Relaxed structures from a DFT study of EtI adsorbed on bare β-Mo2N(001)

They can include metastable forms and reference structures, such as a clean host or a free molecule. Learned potentials proposed many of the starting structures, and made any amorphous part.

A slab (C2H5IMo64N32), relaxed in rev-vdW-DF2 with the first 48 atoms held:
104
Lattice="12.0456 0 0 0 12.0456 0 0 0 27.0702" pbc="T T F"
Mo 3.012 0 5.013
Mo 9.034 0 5.013
Mo 0 3.012 5.013
Mo 6.023 3.012 5.013
Mo 3.012 6.023 5.013
Mo 9.034 6.023 5.013
Mo 0 9.034 5.013
Mo 6.023 9.034 5.013
N 4.517 1.506 5.124
N 10.54 1.506 5.124
N 1.506 4.517 5.124
N 7.529 4.517 5.124
N 4.517 7.529 5.124
N 10.54 7.529 5.124
N 1.506 10.54 5.124
N 7.529 10.54 5.124
Mo 0 0 5.235
Mo 6.023 0 5.235
Mo 3.012 3.012 5.235
Mo 9.034 3.012 5.235
Mo 0 6.023 5.235
Mo 6.023 6.023 5.235
Mo 3.012 9.034 5.235
Mo 9.034 9.034 5.235
Mo 1.506 1.506 6.993
Mo 7.529 1.506 6.993
Mo 4.517 4.517 6.993
Mo 10.54 4.517 6.993
Mo 1.506 7.529 6.993
Mo 7.529 7.529 6.993
Mo 4.517 10.54 6.993
Mo 10.54 10.54 6.993
N 3.012 0 7.103
N 9.034 0 7.103
N 0 3.012 7.103
N 6.023 3.012 7.103
N 3.012 6.023 7.103
N 9.034 6.023 7.103
N 0 9.034 7.103
N 6.023 9.034 7.103
Mo 4.517 1.506 7.215
Mo 10.54 1.506 7.215
Mo 1.506 4.517 7.215
Mo 7.529 4.517 7.215
Mo 4.517 7.529 7.215
Mo 10.54 7.529 7.215
Mo 1.506 10.54 7.215
Mo 7.529 10.54 7.215
N 1.509 1.508 9.101
N 7.536 1.502 9.077
Mo 9.029 3.01 9.131
N 4.516 4.519 9.09
N 10.54 4.514 9.081
N 1.499 7.525 9.116
N 7.53 7.526 9.104
N 4.522 10.546 9.113
N 10.539 10.538 9.105
Mo 6.029 0.019 9.215
Mo 3.026 3.011 9.207
Mo 6.022 6.021 9.196
Mo 12.023 6.015 9.222
Mo 3.009 9.038 9.21
Mo 9.033 9.024 9.21
Mo 0.01 12.036 9.193
Mo 6.02 3.012 9.291
Mo 12.038 3.003 9.335
Mo 3.013 6.013 9.324
Mo 9.045 6.025 9.33
Mo 0.005 9.035 9.33
Mo 6.027 9.038 9.331
Mo 3.005 12.034 9.324
Mo 9.015 12.037 9.318
Mo 4.526 1.524 11.03
Mo 1.521 4.529 10.997
Mo 7.501 4.494 11.014
Mo 4.518 7.534 11.012
Mo 10.543 7.543 11.014
Mo 1.513 10.542 11.014
Mo 7.534 10.531 11.01
Mo 1.495 1.463 11.089
Mo 7.418 1.518 11.102
Mo 10.564 1.563 11.078
Mo 4.56 4.461 11.115
Mo 10.578 4.559 11.111
Mo 1.534 7.521 11.108
Mo 7.557 7.551 11.099
Mo 4.495 10.499 11.105
Mo 10.541 10.541 11.095
N 9.03 3.015 11.21
N 2.965 3.006 11.348
N 6.013 6.066 11.324
N 0.017 6.053 11.398
N 3.001 9.025 11.408
N 9.05 9.044 11.403
N 0.012 12.01 11.367
N 5.999 11.985 11.362
H 10.169 4.122 13.201
C 10.67 1.95 13.261
I 6.093 3.025 13.262
H 11.941 3.728 13.437
H 11.457 1.311 13.695
H 9.709 1.597 13.673
C 10.912 3.4 13.663
H 10.744 3.605 14.737

A slab (C2H5IMo64N32), relaxed in vdW-DF2 with the first 48 atoms held:
104
Lattice="12.3616 0 0 0 12.3616 0 0 0 27.7803" pbc="T T F"
Mo 3.091 0 5.144
Mo 9.271 0 5.144
Mo 0 3.091 5.144
Mo 6.181 3.091 5.144
Mo 3.091 6.181 5.144
Mo 9.271 6.181 5.144
Mo 0 9.271 5.144
Mo 6.181 9.271 5.144
N 4.635 1.545 5.259
N 10.817 1.545 5.259
N 1.545 4.635 5.259
N 7.726 4.635 5.259
N 4.635 7.726 5.259
N 10.817 7.726 5.259
N 1.545 10.817 5.259
N 7.726 10.817 5.259
Mo 0 0 5.372
Mo 6.181 0 5.372
Mo 3.091 3.091 5.372
Mo 9.271 3.091 5.372
Mo 0 6.181 5.372
Mo 6.181 6.181 5.372
Mo 3.091 9.271 5.372
Mo 9.271 9.271 5.372
Mo 1.545 1.545 7.177
Mo 7.726 1.545 7.177
Mo 4.635 4.635 7.177
Mo 10.817 4.635 7.177
Mo 1.545 7.726 7.177
Mo 7.726 7.726 7.177
Mo 4.635 10.817 7.177
Mo 10.817 10.817 7.177
N 3.091 0 7.29
N 9.271 0 7.29
N 0 3.091 7.29
N 6.181 3.091 7.29
N 3.091 6.181 7.29
N 9.271 6.181 7.29
N 0 9.271 7.29
N 6.181 9.271 7.29
Mo 4.635 1.545 7.404
Mo 10.817 1.545 7.404
Mo 1.545 4.635 7.404
Mo 7.726 4.635 7.404
Mo 4.635 7.726 7.404
Mo 10.817 7.726 7.404
Mo 1.545 10.817 7.404
Mo 7.726 10.817 7.404
N 7.744 1.545 9.33
Mo 9.269 3.091 9.346
N 4.633 4.64 9.339
N 10.815 4.628 9.337
N 1.55 1.55 9.354
Mo 6.181 6.181 9.439
N 1.536 7.718 9.377
N 7.726 7.723 9.356
N 4.644 10.828 9.372
N 10.813 10.814 9.361
Mo 0.01 12.349 9.441
Mo 6.193 0.028 9.475
Mo 3.104 3.092 9.462
Mo 12.336 6.171 9.48
Mo 3.085 9.272 9.462
Mo 9.267 9.261 9.463
Mo 6.172 3.084 9.568
Mo 12.348 3.075 9.625
Mo 3.093 6.165 9.62
Mo 9.286 6.191 9.615
Mo 0.008 9.275 9.622
Mo 6.181 9.272 9.619
Mo 3.073 12.339 9.613
Mo 9.248 12.357 9.619
Mo 4.614 1.55 11.324
Mo 1.565 4.64 11.307
Mo 7.711 4.608 11.305
Mo 4.647 7.725 11.318
Mo 10.82 7.749 11.32
Mo 1.552 10.816 11.323
Mo 7.727 10.806 11.318
Mo 1.516 1.492 11.395
Mo 7.559 1.537 11.415
Mo 10.819 1.61 11.394
Mo 4.682 4.562 11.419
Mo 10.878 4.722 11.408
Mo 1.583 7.715 11.422
Mo 7.769 7.755 11.406
Mo 4.604 10.754 11.416
Mo 10.812 10.821 11.404
N 9.271 3.097 11.469
N 6.173 6.222 11.613
N 3.036 3.076 11.657
N 0.031 6.229 11.725
N 3.076 9.252 11.724
N 9.289 9.287 11.718
N 0.012 12.312 11.672
N 6.126 12.279 11.682
C 10.834 1.881 13.642
I 6.345 3.111 13.747
H 10.609 4.091 13.676
H 9.826 1.606 13.971
H 11.523 1.142 14.063
H 12.254 3.505 14.063
C 11.19 3.28 14.177
H 10.942 3.409 15.239
